Relaxed structures: I41/amd ZrSiO4(100) on Pbam Ca2SnO4(010)

1 cell of ZrSiO4(100) on 2 of Ca2SnO4(010), with [001] along [100]; the film is strained by −1.1% and −4.0% in the plane and +1.9% along its normal. The learned potential PET-MAD placed the film on the substrate, for up to three pairs of terminations. DFT then relaxed up to 6 Å on each side of the interface, with the rest of the substrate held and the rest of the film rigid, and the same atoms of each slab alone.

The interface (16 Ca, 80 O, 12 Si, 8 Sn and 12 Zr atoms), relaxed in r2SCAN+rVV10:
128
Lattice="0 5.7479 0 -6.5358 0 0 0 0 51.84" pbc="T T F"
O -4.905 3.879 6.756
O -1.637 3.879 6.756
Ca -3.27 5.237 6.993
Ca -0.002 5.237 6.993
O -3.268 1.515 8.061
O 0 1.515 8.061
Sn -4.902 2.851 8.492
Sn -1.634 2.851 8.492
O -3.268 4.139 9.072
O -0.001 4.139 9.072
Ca -6.535 0.41 10.313
Ca -3.267 0.41 10.313
O -4.902 2.075 10.373
O -1.634 2.075 10.373
O -4.903 4.96 11.49
O -1.635 4.96 11.49
Ca -3.268 3.277 11.587
Ca 0 3.277 11.587
O -3.268 1.305 12.87
O 0 1.305 12.87
Sn -4.902 0 13.345
Sn -1.634 0 13.345
O -3.268 4.443 13.821
O 0 4.443 13.821
Ca -3.268 2.471 15.104
Ca 0 2.471 15.104
O -4.902 0.786 15.216
O -1.634 0.786 15.216
O -4.902 3.66 16.315
O -1.634 3.66 16.315
Ca -3.268 5.345 16.427
Ca 0 5.345 16.427
O -3.268 1.569 17.71
O 0 1.569 17.71
Sn -4.902 2.874 18.186
Sn -1.634 2.874 18.186
O -3.268 4.179 18.661
O 0 4.179 18.661
Ca -3.267 0.411 19.957
Ca -0.002 0.411 19.957
O -4.902 2.095 20.05
O -1.634 2.098 20.052
O -4.902 4.974 21.136
Ca -3.261 3.301 21.212
Ca -0.007 3.301 21.212
O -1.634 5.004 21.156
O -6.519 1.281 22.569
O -3.286 1.281 22.57
Sn -4.902 5.678 23.046
Sn -1.635 5.721 23.084
O -3.253 4.397 23.37
O -0.016 4.397 23.37
Ca -6.491 2.483 24.578
Ca -3.315 2.483 24.578
O -4.903 0.722 24.936
O -1.635 0.899 24.938
O -4.903 3.791 25.833
O -1.635 3.219 25.887
Zr -4.903 5.71 26.927
Zr -1.635 1.328 27.107
O -6.13 1.821 27.052
O -3.676 1.821 27.051
Si -1.635 4.232 27.125
O -2.862 5.269 27.114
O -0.408 5.269 27.115
Si -4.903 2.859 27.157
O -1.637 3.214 28.354
O -4.902 3.877 28.355
O -4.902 0.383 29.154
O -1.637 0.973 29.2
Si -4.904 1.376 30.414
O -6.117 2.428 30.43
O -3.689 2.426 30.436
Zr -4.904 4.276 30.445
Zr -1.635 2.839 30.455
O -2.85 4.681 30.457
O -0.421 4.679 30.451
Si -1.635 5.721 30.451
O -4.909 0.376 31.678
O -1.629 1.003 31.676
O -1.635 3.248 32.554
O -4.905 3.877 32.554
Zr -1.637 1.4 33.798
O -6.119 1.814 33.801
O -3.692 1.819 33.795
Si -4.906 2.864 33.797
Si -1.634 4.261 33.798
O -2.847 5.309 33.796
O -0.42 5.31 33.799
Zr -4.903 5.724 33.798
O -1.641 3.25 35.042
O -4.897 3.877 35.041
O -4.903 0.374 35.919
O -1.637 1.003 35.919
Si -4.902 1.387 37.163
O -6.115 2.435 37.161
O -3.688 2.436 37.164
Zr -1.635 2.85 37.163
Zr -4.905 4.274 37.163
O -2.851 4.688 37.166
O -0.424 4.693 37.16
Si -1.638 5.738 37.162
O -4.909 0.376 38.407
O -1.629 1.003 38.406
O -1.635 3.248 39.284
O -4.905 3.877 39.283
Zr -1.636 1.384 40.531
O -6.121 1.825 40.525
O -3.686 1.825 40.518
Si -4.903 2.866 40.519
Si -1.637 4.259 40.52
O -2.853 5.301 40.519
O -0.419 5.3 40.522
Zr -4.904 5.741 40.533
O -1.638 3.233 41.759
O -4.904 3.893 41.758
O -4.9 0.432 42.636
O -1.64 0.945 42.635
Zr -1.637 2.809 43.82
Zr -4.904 4.31 43.821
Si -1.636 0.032 44.002
Si -4.905 1.342 44.005
O -6.089 2.457 44.012
O -3.72 2.457 44.017
O -2.82 4.665 44.014
O -0.451 4.666 44.008
O -4.905 0.177 45.094
O -1.635 1.195 45.093

The strained slab of I41/amd ZrSiO4(100) alone (48 O, 12 Si and 12 Zr atoms), relaxed in r2SCAN+rVV10:
72
Lattice="0 5.7479 0 -6.5358 0 0 0 0 33.6" pbc="T T F"
O -1.636 3.051 7.191
O -4.905 4.075 7.191
O -6.087 1.791 8.27
O -3.722 1.79 8.268
Si -4.904 2.906 8.277
Si -1.636 4.221 8.276
O -2.818 5.337 8.267
O -0.454 5.336 8.269
Zr -1.637 1.436 8.458
Zr -4.904 5.69 8.458
O -1.638 3.311 9.643
O -4.903 3.816 9.643
O -4.903 0.357 10.523
O -1.638 1.022 10.522
Zr -1.636 2.87 11.749
Zr -4.904 4.257 11.749
Si -4.905 1.386 11.76
O -6.122 2.429 11.755
O -3.687 2.427 11.76
O -2.854 4.701 11.76
O -0.419 4.699 11.755
Si -1.636 5.741 11.76
O -4.91 0.377 12.997
O -1.63 1.004 12.996
O -1.636 3.249 13.874
O -4.906 3.878 13.873
Zr -1.639 1.401 15.118
O -6.12 1.815 15.121
O -3.693 1.82 15.114
Si -4.907 2.865 15.117
Si -1.635 4.262 15.117
O -2.848 5.31 15.116
O -0.421 5.311 15.119
Zr -4.904 5.725 15.118
O -1.642 3.251 16.362
O -4.898 3.878 16.361
O -4.904 0.375 17.238
O -1.638 1.004 17.238
Si -4.903 1.388 18.482
O -6.116 2.436 18.48
O -3.689 2.437 18.483
Zr -1.636 2.851 18.483
Zr -4.906 4.275 18.483
O -2.852 4.689 18.485
O -0.425 4.694 18.479
Si -1.639 5.739 18.482
O -4.91 0.377 19.727
O -1.63 1.004 19.725
O -1.636 3.249 20.603
O -4.906 3.878 20.603
O -6.122 1.826 21.845
O -3.687 1.826 21.838
Si -4.904 2.867 21.839
Si -1.638 4.26 21.84
O -2.854 5.302 21.838
O -0.42 5.301 21.842
Zr -1.637 1.385 21.851
Zr -4.905 5.742 21.852
O -1.639 3.234 23.078
O -4.904 3.894 23.077
O -4.901 0.433 23.956
O -1.641 0.946 23.954
Zr -1.638 2.81 25.14
Zr -4.905 4.311 25.14
Si -1.637 0.033 25.322
Si -4.906 1.343 25.325
O -6.09 2.458 25.332
O -3.721 2.458 25.336
O -2.821 4.667 25.333
O -0.452 4.667 25.327
O -4.906 0.178 26.414
O -1.636 1.196 26.413

The interface (16 Ca, 80 O, 12 Si, 8 Sn and 12 Zr atoms), relaxed in r2SCAN+rVV10:
128
Lattice="0 5.7479 0 -6.5358 0 0 0 0 51.84" pbc="T T F"
O -3.268 1.084 6.659
O 0 1.084 6.659
Sn -4.903 5.712 7.27
Sn -1.635 5.712 7.27
O -3.268 4.421 7.638
O 0 4.421 7.638
Ca -3.268 2.467 8.84
Ca 0 2.467 8.84
O -4.904 0.795 9.095
O -1.635 0.795 9.095
O -4.904 3.655 10.106
O -1.636 3.655 10.106
Ca -3.269 5.342 10.292
Ca -0.001 5.342 10.292
O -3.268 1.569 11.538
O 0 1.569 11.538
Sn -4.902 2.874 11.98
Sn -1.634 2.874 11.98
O -3.268 4.179 12.455
O 0 4.179 12.455
Ca -3.268 0.403 13.739
Ca 0 0.403 13.739
O -4.902 2.088 13.85
O -1.634 2.088 13.85
O -4.902 4.962 14.95
O -1.634 4.962 14.95
Ca -3.268 3.277 15.061
Ca 0 3.277 15.061
O -3.268 1.305 16.345
O 0 1.305 16.345
Sn -4.902 0 16.82
Sn -1.634 0 16.82
O -3.268 4.443 17.295
O 0 4.443 17.295
Ca -3.268 2.471 18.579
Ca 0 2.471 18.579
O -4.902 0.786 18.691
O -1.634 0.786 18.691
O -4.902 3.685 19.797
O -1.634 3.687 19.783
Ca -6.534 5.354 19.906
Ca -3.27 5.355 19.906
O -6.53 1.591 21.092
O -3.275 1.591 21.092
Sn -4.902 2.833 21.627
Sn -1.635 2.83 21.601
O -3.267 4.156 22.207
O -0.002 4.156 22.207
O -4.903 1.977 23.442
O -1.635 1.993 23.402
Ca -6.526 0.334 23.556
Ca -3.279 0.334 23.556
Ca -3.239 3.283 24.622
Ca -0.033 3.283 24.622
O -4.904 4.926 24.979
O -1.635 5.112 24.96
O -1.636 1.954 25.951
O -4.905 2.569 26.015
Zr -1.636 0.045 27.014
O -2.863 3.946 27.121
O -0.41 3.946 27.123
O -6.133 0.508 27.187
O -3.675 0.508 27.185
Si -4.904 1.545 27.242
Zr -4.904 4.445 27.17
Si -1.636 2.907 27.257
O -1.638 1.904 28.464
O -4.903 2.556 28.47
O -1.638 5.385 29.242
O -4.904 4.811 29.283
Si -4.905 0.055 30.541
O -6.12 1.097 30.548
Zr -1.637 1.501 30.544
O -2.852 3.352 30.536
O -0.423 3.35 30.531
Si -1.636 4.401 30.509
O -3.689 1.095 30.553
Zr -4.905 2.941 30.555
O -4.911 4.777 31.773
O -1.631 5.404 31.771
O -1.637 1.902 32.649
O -4.907 2.53 32.649
Zr -1.639 0.054 33.893
O -6.121 0.468 33.896
O -3.694 0.472 33.89
Si -4.907 1.517 33.892
Si -1.636 2.915 33.893
O -2.849 3.962 33.891
O -0.422 3.964 33.894
Zr -4.904 4.377 33.893
O -1.643 1.903 35.137
O -4.899 2.53 35.136
O -4.905 4.776 36.014
O -1.639 5.404 36.013
Si -4.904 0.041 37.257
O -6.117 1.088 37.256
O -3.69 1.09 37.258
Zr -1.636 1.504 37.258
Zr -4.907 2.928 37.258
O -2.853 3.342 37.261
O -0.426 3.346 37.254
Si -1.639 4.391 37.257
O -4.911 4.777 38.502
O -1.631 5.404 38.501
O -1.637 1.902 39.378
O -4.907 2.53 39.378
Zr -1.638 0.037 40.626
O -6.123 0.479 40.62
O -3.688 0.478 40.613
Si -4.905 1.519 40.614
Si -1.639 2.912 40.615
O -2.855 3.955 40.613
O -0.421 3.954 40.617
Zr -4.906 4.394 40.627
O -1.64 1.887 41.854
O -4.905 2.546 41.852
O -4.902 4.833 42.731
O -1.641 5.346 42.729
Zr -1.639 1.463 43.915
Zr -4.906 2.964 43.915
O -6.09 1.11 44.107
O -3.722 1.111 44.111
O -2.822 3.319 44.108
O -0.453 3.319 44.102
Si -1.638 4.433 44.097
Si -4.906 5.743 44.1
O -4.907 4.579 45.189
O -1.636 5.597 45.188

The interface (16 Ca, 80 O, 12 Si, 8 Sn and 12 Zr atoms), relaxed in r2SCAN+rVV10:
128
Lattice="0 5.7479 0 -6.5358 0 0 0 0 51.84" pbc="T T F"
O -4.902 0.706 6.801
O -1.634 0.706 6.801
Ca -3.267 2.175 6.803
Ca 0.001 2.175 6.803
O -4.902 3.589 7.78
O -1.634 3.589 7.78
Ca -3.267 5.294 7.928
Ca 0.001 5.294 7.928
O -3.269 1.556 9.249
O -0.001 1.556 9.249
Sn -4.902 2.86 9.685
Sn -1.634 2.86 9.685
O -3.268 4.165 10.159
O 0 4.165 10.159
Ca -3.268 0.403 11.442
Ca 0 0.403 11.442
O -4.902 2.088 11.553
O -1.634 2.088 11.553
O -4.902 4.962 12.653
O -1.634 4.962 12.653
Ca -3.268 3.277 12.764
Ca 0 3.277 12.764
O -3.268 1.305 14.048
O 0 1.305 14.048
Sn -4.902 0 14.523
Sn -1.634 0 14.523
O -3.268 4.443 14.998
O 0 4.443 14.998
Ca -3.268 2.471 16.282
Ca 0 2.471 16.282
O -4.902 0.786 16.394
O -1.634 0.786 16.394
O -4.902 3.66 17.493
O -1.634 3.66 17.493
Ca -3.268 5.345 17.605
Ca 0 5.345 17.605
O -3.268 1.569 18.888
O 0 1.569 18.888
Sn -4.902 2.874 19.363
Sn -1.634 2.874 19.363
O -6.535 4.177 19.825
O -3.27 4.182 19.809
Ca -6.514 0.413 21.059
Ca -3.279 0.388 21.079
O -4.889 2.103 21.226
O -1.636 2.086 21.24
O -4.93 4.942 22.344
O -1.659 4.907 22.279
Ca -3.317 3.259 22.544
Ca -0.004 3.303 22.462
O -3.214 1.133 23.479
O -6.415 1.269 23.451
Sn -1.523 0.233 23.969
Sn -4.898 0.114 24.165
O -0.394 4.578 24.834
O -3.969 4.245 24.91
O -4.42 1.468 25.774
O -1.15 0.972 25.854
Zr -4.223 3.515 26.917
Si -0.98 2.034 27.042
O -6.275 3.044 26.998
O -2.169 3.103 26.958
Zr -0.93 4.892 27.05
Si -4.22 0.614 27.134
O -5.427 5.301 27.176
O -2.988 5.341 27.158
O -0.924 1.038 28.288
O -4.165 1.716 28.266
O -4.175 3.897 29.134
O -0.909 4.519 29.143
O -5.385 0.228 30.358
O -2.96 0.227 30.373
Zr -0.905 0.641 30.395
Zr -4.172 2.076 30.386
O -6.228 2.476 30.402
O -2.117 2.479 30.406
Si -0.902 3.522 30.397
Si -4.173 4.922 30.366
O -4.176 3.924 31.626
O -0.896 4.551 31.625
O -0.902 1.048 32.503
O -4.172 1.677 32.502
Si -4.173 0.664 33.746
Si -0.901 2.062 33.746
O -6.223 3.111 33.747
O -2.114 3.109 33.745
Zr -4.17 3.524 33.747
Zr -0.904 4.948 33.747
O -5.386 5.362 33.749
O -2.959 5.367 33.743
O -0.908 1.05 34.991
O -4.164 1.677 34.989
O -4.17 3.922 35.867
O -0.904 4.551 35.867
O -5.382 0.235 37.109
O -2.955 0.236 37.112
Zr -0.902 0.65 37.111
Zr -4.172 2.074 37.111
O -6.227 2.493 37.108
O -2.118 2.488 37.114
Si -0.905 3.538 37.11
Si -4.169 4.936 37.111
O -4.176 3.924 38.355
O -0.896 4.551 38.354
O -0.902 1.048 39.232
O -4.172 1.677 39.232
Si -4.17 0.666 40.468
Si -0.904 2.059 40.468
O -6.222 3.1 40.47
O -2.12 3.102 40.467
Zr -4.171 3.541 40.481
Zr -0.903 4.932 40.48
O -5.388 5.373 40.473
O -2.953 5.373 40.467
O -0.905 1.033 41.707
O -4.17 1.693 41.706
O -4.167 3.98 42.584
O -0.907 4.493 42.583
Zr -0.904 0.609 43.768
Zr -4.171 2.111 43.769
O -5.356 0.257 43.961
O -2.987 0.258 43.965
O -6.254 2.466 43.956
O -2.087 2.466 43.962
Si -0.903 3.58 43.95
Si -4.171 4.89 43.953
O -4.172 3.726 45.042
O -0.902 4.743 45.041
